Relaxed structures from a DFT study of an O vacancy near the interface of monoclinic HfO2(001) on amorphous SiO2

They can include metastable forms and reference structures, such as a clean host or a free molecule. Learned potentials proposed many of the starting structures, and made any amorphous part.

A periodic cell (Hf50O177Si39, charge +1, net moment 1 μB), relaxed in r2SCAN:
266
Lattice="11.4649 0 0 0.1224 11.5557 0 0 0 26.6217" pbc="T T T"
O 10.52 1.853 0.096
O 0.529 4.108 0.097
O 2.891 8.677 0.105
O 7.911 8.791 0.075
O 3.475 11.345 0.104
O 1.258 6.76 0.23
O 6.165 4.232 0.318
O 2.789 2.315 0.518
O 9.643 5.311 0.52
O 0.583 9.323 0.51
O 7.462 0.213 0.642
Hf 5.683 11.407 0.666
Hf 9.993 9.019 0.957
Hf 3.3 6.772 1.112
Hf 0.789 2.237 1.238
Hf 7.786 4.474 1.249
Hf 9.141 0.773 1.395
Hf 4.752 3.193 1.392
Hf 0.087 5.572 1.603
Hf 2.406 10.127 1.556
Hf 6.821 7.987 1.68
O 1.193 0.32 1.781
O 8.31 2.658 1.792
O 3.67 4.913 1.792
O 5.812 9.665 1.834
O 10.627 7.365 2.006
O 5.472 1.434 2.359
O 7.721 6.161 2.438
O 10.126 10.658 2.399
O 0.902 3.785 2.564
O 3.257 8.363 2.581
O 10.813 1.739 2.739
O 8.55 8.648 2.685
O 6.307 3.99 2.825
O 1.728 6.278 2.763
O 3.87 10.952 2.784
O 3.538 2.844 3.222
O 10.309 5.111 3.221
O 8.153 0.544 3.28
O 1.244 9.741 3.278
O 5.805 7.523 3.387
Hf 0.209 0 3.67
Hf 7.148 2.268 3.693
Hf 2.619 4.592 3.724
Hf 9.479 6.968 3.717
Hf 4.821 9.342 3.752
Hf 3.973 1.048 4.038
Hf 8.662 10.294 4.101
Hf 10.855 3.336 4.175
Hf 6.304 5.654 4.173
Hf 1.754 7.942 4.155
O 1.936 0.78 4.408
O 6.644 9.992 4.433
O 8.852 3.031 4.499
O 4.317 5.353 4.494
O 11.219 7.534 4.56
O 5.866 1.302 5.03
O 10.543 10.544 5.046
O 1.31 3.623 5.11
O 8.209 5.921 5.095
O 3.642 8.245 5.154
O 11.147 1.464 5.337
O 4.373 10.717 5.347
O 6.598 3.777 5.387
O 2.055 6.071 5.397
O 8.944 8.378 5.351
O 3.594 2.042 5.901
O 1.353 8.963 5.923
O 8.27 11.285 5.911
O 10.492 4.379 5.955
O 5.945 6.611 6.015
Hf 1.591 1.725 6.301
Hf 6.271 10.947 6.303
Hf 8.473 4.043 6.358
Hf 3.919 6.344 6.386
Hf 10.837 8.609 6.354
Hf 9.897 0.405 6.72
Hf 5.317 2.741 6.728
Hf 0.769 5.053 6.802
Hf 7.689 7.335 6.791
Hf 3.106 9.645 6.758
O 2.138 11.434 7.038
O 8.963 2.224 7.124
O 4.376 4.531 7.146
O 6.713 9.115 7.093
O 11.314 6.849 7.231
O 10.876 10.261 7.642
O 6.204 1.03 7.652
O 1.65 3.338 7.713
O 8.569 5.642 7.758
O 4 7.942 7.764
O 0.094 1.276 7.946
O 4.776 10.504 7.931
O 7.014 3.61 7.997
O 2.439 5.904 8.035
O 9.342 8.182 8.019
O 8.817 0.067 8.511
O 4.275 2.421 8.54
O 2.003 9.287 8.507
O 11.149 4.697 8.619
O 6.656 7.018 8.667
Hf 7.908 1.861 8.914
Hf 1.083 11.103 8.887
Hf 3.32 4.2 8.988
Hf 5.662 8.795 8.951
Hf 10.225 6.506 9.077
Hf 4.697 0.586 9.294
Hf 0.157 2.882 9.382
Hf 7.094 5.194 9.447
Hf 9.375 9.816 9.365
Hf 2.49 7.544 9.467
O 2.701 0.242 9.666
O 7.386 9.521 9.722
O 9.632 2.426 9.865
O 5.091 4.876 9.865
O 0.525 7.088 9.92
O 11.258 10.118 10.202
O 6.587 0.83 10.251
O 2.023 3.166 10.304
O 8.965 5.368 10.395
O 4.431 7.723 10.39
O 0.455 0.982 10.543
O 7.33 3.282 10.539
O 5.131 10.223 10.513
O 2.828 5.595 10.638
O 9.684 7.915 10.714
O 4.313 1.606 11.073
O 2.111 8.83 11.107
O 8.964 10.949 11.129
O 11.25 3.853 11.259
Hf 2.307 1.2 11.539
O 6.713 6.102 11.514
Hf 9.211 3.613 11.601
Hf 4.705 5.905 11.644
Hf 7.055 10.453 11.607
Hf 0.111 8.243 11.713
Hf 6.126 2.184 11.803
Hf 10.746 11.528 11.837
Hf 3.856 9.456 11.909
Hf 1.551 4.581 12.043
Hf 8.405 7.02 12.387
O 7.521 8.75 12.367
O 3.025 11.132 12.351
O 5.002 3.842 12.492
O 1.46 6.87 12.573
O 10.991 9.823 12.707
O 9.636 1.65 12.794
O 7.21 0.658 12.879
O 2.535 2.878 12.85
O 4.008 7.696 13.003
O 0.699 0.653 13.137
O 7.603 3.063 13.053
O 9.348 4.929 13.093
O 5.459 10.496 13.086
O 10.477 7.063 13.161
O 3.28 5.382 13.277
O 4.771 1.579 13.611
Si 3.992 3.086 13.553
Si 2.711 6.876 13.598
Si 8.248 1.696 13.654
O 0.469 4.771 13.659
Si 10.584 5.581 13.941
Si 5.031 0.03 14.251
O 1.597 9.821 14.258
O 8.065 6.927 14.357
Si 0.838 11.292 14.464
O 10.789 11.04 15.042
O 3.881 3.513 15.06
O 2.292 7.401 15.072
O 3.93 10.996 15.085
O 8.204 1.668 15.275
O 6.14 0.238 15.393
O 10.406 5.408 15.539
Si 1.589 8.794 15.531
O 8.937 9.136 15.516
O 1.537 0.419 15.703
Si 8.211 7.685 15.759
O 11.497 8.637 15.913
Si 10.334 9.783 15.979
Si 6.89 1.382 16.239
Si 2.901 11.112 16.312
O 5.996 2.737 16.425
O 6.75 7.877 16.398
Si 4.605 3.585 16.49
O 2.408 9.598 16.691
O 4.786 5.162 16.776
O 9.022 6.931 16.974
Si 10.247 5.884 17.075
O 3.528 2.975 17.517
O 10.224 10.324 17.481
O 3.43 0.318 17.565
O 0.139 6.608 17.581
O 4.554 7.722 17.634
O 7.209 0.787 17.706
Si 6.061 8.336 17.768
Si 4.189 6.16 17.912
O 6.293 9.924 17.859
O 2.608 5.992 18.08
O 10.009 4.704 18.203
Si 3.079 1.689 18.368
O 1.501 1.691 18.68
Si 7.029 11.085 18.715
Si 1.206 6.377 18.764
Si 10.062 10.574 19.055
O 6.631 7.72 19.173
O 4.943 5.691 19.265
O 10.737 0.363 19.443
O 8.464 10.669 19.363
O 1.37 7.714 19.641
O 3.973 1.737 19.695
Si 10.713 4.383 19.661
O 0.661 5.179 19.704
Si 0.379 1.465 19.832
O 10.761 9.367 19.89
O 5.958 11.396 19.883
O 11.012 2.833 19.959
Si 6.122 6.459 20.047
O 7.368 5.479 20.304
O 1.823 10.141 20.45
Si 0.742 8.922 20.481
Si 4.822 0.799 20.688
O 9.795 4.865 20.907
O 1.179 1.018 21.196
O 5.828 1.742 21.519
Si 8.329 5.039 21.523
O 5.466 6.846 21.494
O 3.682 0.007 21.564
Si 2.199 11.258 21.577
O 5.172 4.215 22.006
O 0.552 8.495 22.043
O 7.727 3.639 22.138
Si 6.231 3.036 22.367
Si 5.045 5.728 22.584
O 8.337 6.229 22.655
O 1.719 10.629 23.022
O 3.603 5.925 23.236
Si 0.759 9.348 23.396
O 6.065 5.809 23.842
O 6.077 2.509 23.905
Si 7.431 6.627 23.948
O 10.793 9.822 23.97
O 7.114 8.187 24.209
O 10.153 0.728 24.333
O 11.393 2.992 24.424
O 1.795 4.846 24.542
O 8.292 10.431 24.496
O 3.557 1.46 24.604
O 1.357 8.414 24.585
Si 3.337 5.264 24.699
O 10.73 5.479 24.761
Si 9.821 10.79 24.795
Si 4.84 2.453 24.915
O 4.179 3.912 25.01
Si 0.396 4.388 25.1
Si 11.142 1.622 25.202
O 8.171 6.066 25.283
Si 7.273 9.421 25.26
O 1.15 1.032 25.685
O 5.945 10.21 25.694
Si 9.705 6.217 25.759
O 3.694 6.256 25.888
Si 2.778 1.108 25.982
O 10.194 7.716 26.005
Si 1.398 8.26 26.18
O 5.265 1.845 26.383
O 9.971 10.774 26.421

A periodic cell (Hf50O177Si39), relaxed in r2SCAN:
266
Lattice="11.4649 0 0 0.1224 11.5557 0 0 0 26.6217" pbc="T T T"
O 10.495 1.834 0.097
O 0.513 4.056 0.078
O 1.064 6.679 0.108
O 2.881 8.579 0.138
O 7.874 8.802 0.109
O 3.445 11.304 0.093
O 6.15 4.202 0.308
O 2.781 2.289 0.524
O 9.633 5.303 0.528
O 0.59 9.278 0.524
O 7.448 0.226 0.636
Hf 5.672 11.405 0.68
Hf 3.773 6.855 1.016
Hf 9.974 8.999 0.976
Hf 0.776 2.228 1.233
Hf 7.771 4.487 1.243
Hf 9.127 0.775 1.398
Hf 4.732 3.211 1.399
Hf 0.145 5.587 1.577
Hf 2.388 10.084 1.559
Hf 6.74 7.952 1.652
O 1.181 0.3 1.777
O 8.302 2.67 1.799
O 3.686 4.976 1.791
O 5.819 9.688 1.86
O 10.625 7.351 1.996
O 5.462 1.445 2.361
O 7.712 6.169 2.442
O 10.13 10.681 2.402
O 0.923 3.766 2.552
O 3.284 8.348 2.594
O 10.807 1.746 2.74
O 8.602 8.659 2.716
O 6.302 4 2.828
O 3.854 10.962 2.78
O 1.633 6.265 2.856
O 3.542 2.871 3.221
O 10.302 5.106 3.218
O 8.142 0.547 3.282
O 1.245 9.735 3.286
O 5.866 7.574 3.468
Hf 0.203 0.001 3.659
Hf 7.148 2.278 3.688
Hf 2.61 4.635 3.708
Hf 9.483 6.972 3.699
Hf 4.821 9.357 3.76
Hf 3.966 1.064 4.023
Hf 1.758 7.927 4.143
Hf 8.664 10.285 4.09
Hf 10.854 3.361 4.152
Hf 6.307 5.672 4.169
O 1.931 0.798 4.401
O 6.643 10.029 4.444
O 8.851 3.033 4.506
O 4.317 5.386 4.497
O 11.211 7.556 4.567
O 5.859 1.314 5.032
O 10.543 10.546 5.048
O 1.304 3.644 5.107
O 8.21 5.925 5.104
O 3.646 8.252 5.17
O 11.145 1.467 5.338
O 6.595 3.783 5.391
O 2.063 6.082 5.431
O 8.935 8.385 5.373
O 4.364 10.732 5.352
O 3.589 2.054 5.899
O 1.354 8.964 5.933
O 8.273 11.293 5.924
O 10.491 4.385 5.96
O 5.952 6.599 6.044
Hf 1.585 1.739 6.286
Hf 8.474 4.054 6.348
Hf 10.838 8.617 6.347
Hf 6.275 10.96 6.296
Hf 3.926 6.356 6.391
Hf 9.896 0.414 6.708
Hf 5.312 2.748 6.718
Hf 0.768 5.061 6.794
Hf 7.694 7.344 6.786
Hf 3.101 9.653 6.75
O 2.13 11.446 7.038
O 8.963 2.234 7.13
O 6.707 9.121 7.098
O 4.368 4.534 7.151
O 11.31 6.855 7.239
O 10.875 10.275 7.646
O 6.205 1.046 7.655
O 1.649 3.35 7.715
O 8.571 5.652 7.768
O 3.999 7.955 7.776
O 4.776 10.518 7.935
O 0.093 1.29 7.951
O 7.013 3.624 8
O 9.344 8.192 8.034
O 2.441 5.915 8.052
O 8.82 0.08 8.521
O 4.272 2.427 8.543
O 2.003 9.3 8.515
O 11.148 4.705 8.628
O 6.659 7.03 8.685
Hf 7.908 1.872 8.907
Hf 5.662 8.805 8.946
Hf 1.081 11.114 8.879
Hf 3.318 4.207 8.984
Hf 10.226 6.515 9.074
Hf 4.699 0.594 9.287
Hf 0.157 2.891 9.376
Hf 7.096 5.203 9.44
Hf 9.377 9.83 9.358
Hf 2.491 7.554 9.461
O 2.701 0.249 9.669
O 7.388 9.533 9.726
O 9.632 2.437 9.872
O 5.091 4.887 9.868
O 0.524 7.101 9.925
O 11.257 10.124 10.207
O 6.587 0.836 10.253
O 2.02 3.171 10.308
O 8.96 5.379 10.407
O 4.427 7.73 10.399
O 0.455 0.989 10.547
O 7.328 3.29 10.541
O 5.131 10.228 10.516
O 2.826 5.598 10.646
O 9.684 7.918 10.73
O 4.313 1.613 11.077
O 2.108 8.841 11.115
O 8.963 10.955 11.137
O 11.249 3.864 11.266
Hf 2.309 1.203 11.533
O 6.711 6.111 11.527
Hf 9.211 3.624 11.598
Hf 4.705 5.914 11.64
Hf 7.056 10.456 11.605
Hf 0.111 8.251 11.714
Hf 6.127 2.19 11.798
Hf 10.746 11.533 11.835
Hf 3.853 9.462 11.907
Hf 1.552 4.585 12.04
Hf 8.41 7.026 12.379
O 7.525 8.755 12.373
O 3.026 11.141 12.361
O 5.002 3.844 12.496
O 1.46 6.878 12.578
O 10.995 9.833 12.716
O 9.636 1.653 12.801
O 7.206 0.663 12.883
O 2.532 2.881 12.852
O 4.007 7.71 13.012
O 0.694 0.657 13.145
O 7.603 3.069 13.055
O 9.352 4.931 13.103
O 5.46 10.496 13.091
O 10.482 7.069 13.171
O 3.283 5.39 13.281
Si 3.991 3.086 13.55
O 4.768 1.58 13.617
Si 2.713 6.883 13.598
Si 8.245 1.701 13.652
O 0.477 4.779 13.667
Si 10.589 5.585 13.945
Si 5.028 0.031 14.249
O 1.597 9.822 14.266
O 8.075 6.932 14.361
Si 0.835 11.292 14.466
O 3.877 3.51 15.059
O 2.293 7.401 15.078
O 3.933 10.995 15.093
O 10.792 11.039 15.062
O 8.199 1.673 15.276
O 6.136 0.238 15.396
O 10.412 5.406 15.548
Si 1.59 8.793 15.535
O 8.936 9.141 15.542
O 1.537 0.42 15.706
Si 8.217 7.683 15.764
O 11.498 8.632 15.919
Si 10.339 9.781 15.995
Si 6.886 1.382 16.239
Si 2.9 11.112 16.314
O 5.992 2.736 16.432
O 6.754 7.863 16.405
Si 4.598 3.582 16.489
O 2.407 9.597 16.697
O 4.773 5.16 16.772
O 9.028 6.929 16.982
Si 10.253 5.883 17.082
O 3.523 2.971 17.518
O 10.243 10.314 17.503
O 3.425 0.315 17.572
O 0.144 6.606 17.591
O 4.559 7.717 17.646
O 7.207 0.783 17.706
Si 6.07 8.325 17.776
Si 4.192 6.154 17.919
O 6.306 9.912 17.864
O 2.611 5.993 18.104
O 10.012 4.708 18.219
Si 3.08 1.687 18.375
O 1.504 1.694 18.696
Si 7.032 11.082 18.716
Si 1.207 6.383 18.78
Si 10.069 10.575 19.073
O 6.639 7.706 19.18
O 4.96 5.672 19.257
O 8.468 10.674 19.368
O 10.739 0.369 19.455
O 1.366 7.724 19.649
O 3.984 1.737 19.696
Si 10.711 4.39 19.682
O 0.657 5.189 19.724
Si 0.383 1.47 19.849
O 10.761 9.375 19.922
O 5.954 11.387 19.88
O 11.016 2.839 19.972
Si 6.129 6.444 20.053
O 7.374 5.466 20.317
Si 0.745 8.927 20.507
O 1.824 10.148 20.461
Si 4.827 0.795 20.692
O 9.792 4.865 20.929
O 1.183 1.022 21.21
O 5.845 1.727 21.518
O 5.454 6.832 21.487
O 3.684 0.009 21.568
Si 8.325 5.032 21.55
Si 2.2 11.259 21.596
O 5.185 4.199 21.984
O 0.574 8.492 22.064
O 7.731 3.623 22.155
Si 6.233 3.021 22.377
Si 5.028 5.707 22.572
O 8.308 6.218 22.679
O 1.724 10.63 23.035
O 3.562 5.869 23.174
Si 0.77 9.342 23.427
O 6.027 5.8 23.841
O 6.051 2.498 23.909
Si 7.399 6.608 23.982
O 10.794 9.813 23.968
O 7.087 8.167 24.239
O 10.132 0.704 24.338
O 11.33 2.982 24.413
O 1.745 4.8 24.488
O 8.286 10.395 24.507
O 3.537 1.434 24.606
Si 3.278 5.23 24.647
O 1.376 8.423 24.61
O 10.685 5.469 24.756
Si 9.813 10.762 24.811
Si 4.81 2.437 24.921
O 4.139 3.894 24.986
Si 0.35 4.376 25.096
Si 11.112 1.613 25.203
O 8.136 6.023 25.303
Si 7.254 9.408 25.289
O 1.13 1.036 25.678
O 5.929 10.218 25.696
Si 9.679 6.213 25.775
O 3.649 6.261 25.796
Si 2.758 1.082 25.989
O 10.09 7.739 25.984
Si 1.383 8.171 26.207
O 5.234 1.837 26.387
O 9.968 10.757 26.432

A periodic cell (Hf50O177Si39, charge +2), relaxed in r2SCAN:
266
Lattice="11.4649 0 0 0.1224 11.5557 0 0 0 26.6217" pbc="T T T"
O 7.924 8.774 0.035
O 10.545 1.855 0.093
O 0.526 4.115 0.128
O 2.885 8.663 0.103
O 3.496 11.355 0.108
O 1.233 6.772 0.229
O 6.171 4.322 0.355
O 2.801 2.323 0.527
O 9.635 5.322 0.49
O 0.598 9.344 0.486
O 7.479 0.187 0.655
Hf 5.698 11.411 0.669
Hf 10.056 9.042 0.931
Hf 0.8 2.231 1.249
Hf 3.098 6.758 1.169
Hf 7.815 4.461 1.26
Hf 9.159 0.767 1.393
Hf 4.756 3.211 1.402
Hf 11.482 5.539 1.622
Hf 2.42 10.137 1.55
Hf 6.993 8.037 1.713
O 1.209 0.313 1.784
O 8.311 2.638 1.784
O 3.666 4.936 1.826
O 5.828 9.625 1.799
O 10.596 7.365 2.014
O 5.468 1.432 2.36
O 7.746 6.174 2.41
O 10.138 10.641 2.396
O 0.878 3.775 2.584
O 3.239 8.331 2.557
O 10.817 1.715 2.739
O 8.546 8.673 2.711
O 6.322 3.981 2.829
O 1.67 6.258 2.761
O 3.896 10.915 2.779
O 3.532 2.833 3.213
O 10.264 5.083 3.213
O 5.699 7.42 3.186
O 8.158 0.534 3.277
O 1.251 9.728 3.264
Hf 7.147 2.256 3.702
Hf 2.61 4.571 3.742
Hf 4.831 9.303 3.728
Hf 0.342 11.544 3.679
Hf 9.492 6.947 3.755
Hf 3.98 1.034 4.04
Hf 8.669 10.316 4.136
Hf 10.854 3.304 4.197
Hf 6.283 5.642 4.164
Hf 1.744 7.939 4.175
O 1.945 0.762 4.407
O 6.651 9.916 4.426
O 8.852 3.006 4.503
O 4.313 5.308 4.514
O 11.224 7.504 4.573
O 5.871 1.281 5.024
O 1.311 3.609 5.12
O 8.192 5.912 5.078
O 3.64 8.234 5.13
O 10.549 10.542 5.053
O 11.156 1.457 5.339
O 4.384 10.696 5.33
O 6.597 3.768 5.386
O 2.057 6.064 5.391
O 8.956 8.366 5.353
O 3.601 2.037 5.89
O 10.487 4.384 5.942
O 1.35 8.961 5.916
O 8.262 11.287 5.91
O 5.931 6.661 5.952
Hf 1.6 1.714 6.314
Hf 6.258 10.933 6.31
Hf 8.469 4.03 6.365
Hf 3.915 6.332 6.391
Hf 10.834 8.599 6.378
Hf 9.901 0.401 6.741
Hf 5.318 2.734 6.739
Hf 0.766 5.043 6.816
Hf 7.681 7.331 6.797
Hf 3.11 9.636 6.76
O 2.148 11.425 7.039
O 8.971 2.219 7.129
O 6.725 9.116 7.102
O 4.399 4.536 7.157
O 11.322 6.843 7.238
O 6.198 1.015 7.648
O 10.876 10.249 7.646
O 1.652 3.325 7.714
O 8.561 5.635 7.744
O 3.999 7.934 7.751
O 0.095 1.26 7.946
O 4.773 10.492 7.926
O 7.015 3.595 7.997
O 2.438 5.891 8.03
O 9.339 8.171 8.017
O 8.812 0.055 8.508
O 4.269 2.413 8.533
O 2 9.276 8.497
O 11.144 4.684 8.611
O 6.637 7 8.642
Hf 7.907 1.852 8.926
Hf 1.087 11.091 8.898
Hf 3.322 4.195 8.999
Hf 5.658 8.788 8.959
Hf 10.221 6.497 9.086
Hf 4.691 0.58 9.303
Hf 0.155 2.872 9.393
Hf 9.37 9.802 9.38
Hf 7.089 5.186 9.455
Hf 2.486 7.537 9.476
O 2.699 0.234 9.668
O 7.381 9.502 9.73
O 9.631 2.411 9.867
O 5.089 4.862 9.871
O 0.522 7.073 9.924
O 11.257 10.113 10.203
O 6.583 0.826 10.251
O 2.023 3.163 10.306
O 8.965 5.354 10.379
O 4.43 7.718 10.383
O 0.455 0.976 10.544
O 7.33 3.275 10.54
O 5.127 10.22 10.512
O 2.829 5.594 10.637
O 9.681 7.912 10.708
O 4.309 1.605 11.07
O 2.109 8.825 11.101
O 8.96 10.946 11.126
O 11.247 3.847 11.256
Hf 2.302 1.199 11.55
O 6.713 6.101 11.5
Hf 9.209 3.604 11.608
Hf 7.05 10.452 11.616
Hf 4.702 5.898 11.652
Hf 0.105 8.238 11.719
Hf 6.122 2.181 11.811
Hf 10.743 11.527 11.843
Hf 3.854 9.455 11.915
Hf 1.548 4.58 12.051
O 3.02 11.128 12.348
Hf 8.394 7.02 12.404
O 7.517 8.753 12.373
O 5 3.843 12.491
O 1.456 6.867 12.575
O 10.983 9.819 12.704
O 9.632 1.652 12.792
O 7.21 0.657 12.878
O 2.534 2.879 12.855
O 4.008 7.687 12.995
O 0.699 0.651 13.135
O 7.601 3.061 13.054
O 9.34 4.934 13.084
O 5.453 10.501 13.087
O 10.467 7.065 13.16
O 3.274 5.379 13.276
O 4.768 1.581 13.611
Si 3.992 3.09 13.56
Si 2.709 6.875 13.6
Si 8.246 1.695 13.659
O 0.457 4.768 13.654
Si 10.574 5.582 13.94
Si 5.028 0.032 14.259
O 1.597 9.823 14.254
O 8.038 6.92 14.359
Si 0.838 11.294 14.467
O 10.785 11.039 15.032
O 3.894 3.533 15.061
O 2.294 7.405 15.07
O 3.927 10.998 15.09
O 8.206 1.669 15.277
O 6.141 0.244 15.394
O 10.394 5.416 15.533
Si 1.586 8.797 15.53
O 8.935 9.126 15.493
O 1.535 0.423 15.703
Si 8.192 7.689 15.759
O 11.492 8.635 15.9
Si 10.326 9.778 15.965
Si 6.891 1.387 16.244
Si 2.897 11.115 16.317
O 6.001 2.743 16.426
O 6.735 7.906 16.395
Si 4.612 3.593 16.497
O 2.399 9.601 16.692
O 4.797 5.167 16.798
O 8.994 6.924 16.97
Si 10.225 5.885 17.07
O 3.526 2.976 17.509
O 10.204 10.316 17.466
O 3.423 0.32 17.571
O 0.105 6.622 17.585
O 4.534 7.733 17.622
O 7.21 0.791 17.709
Si 6.037 8.354 17.766
Si 4.167 6.173 17.909
O 6.265 9.942 17.868
O 2.582 5.997 18.04
O 9.995 4.691 18.182
Si 3.072 1.697 18.365
O 1.493 1.703 18.672
Si 1.19 6.373 18.748
Si 7.022 11.093 18.719
Si 10.052 10.569 19.039
O 6.6 7.735 19.174
O 4.885 5.727 19.29
O 10.734 0.356 19.421
O 8.458 10.663 19.359
Si 10.702 4.374 19.637
O 1.367 7.7 19.64
O 3.964 1.749 19.694
O 0.652 5.165 19.68
Si 0.367 1.464 19.815
O 10.757 9.362 19.871
O 5.967 11.422 19.897
O 10.992 2.826 19.952
Si 6.088 6.479 20.048
O 7.33 5.487 20.284
O 1.821 10.134 20.438
Si 0.736 8.918 20.461
Si 4.813 0.815 20.688
O 9.776 4.87 20.873
O 1.166 1.014 21.181
O 5.796 1.764 21.54
Si 8.314 5.054 21.484
O 5.46 6.864 21.512
O 3.674 0.012 21.557
Si 2.194 11.26 21.556
O 5.14 4.237 22.047
O 0.538 8.498 22.029
O 7.708 3.667 22.125
Si 6.218 3.06 22.37
Si 5.05 5.755 22.611
O 8.348 6.259 22.606
O 1.716 10.636 23.009
O 3.643 5.984 23.333
Si 0.756 9.357 23.368
O 6.101 5.827 23.848
O 6.101 2.54 23.919
Si 7.459 6.661 23.901
O 10.799 9.829 23.971
O 7.126 8.22 24.169
O 10.184 0.752 24.326
O 11.473 3.006 24.436
O 8.301 10.471 24.488
O 3.591 1.492 24.624
O 1.362 8.415 24.559
O 1.864 4.899 24.664
Si 3.413 5.309 24.791
O 10.776 5.484 24.76
Si 9.835 10.817 24.776
Si 4.877 2.478 24.937
O 4.23 3.94 25.088
Si 0.445 4.404 25.125
Si 11.18 1.634 25.198
O 8.211 6.122 25.238
Si 7.281 9.447 25.222
O 1.175 1.024 25.692
Si 9.735 6.234 25.727
O 5.957 10.219 25.688
Si 2.799 1.121 25.986
O 3.789 6.283 26.008
O 10.245 7.725 25.999
Si 1.395 8.276 26.145
O 5.309 1.872 26.407
O 9.979 10.787 26.408
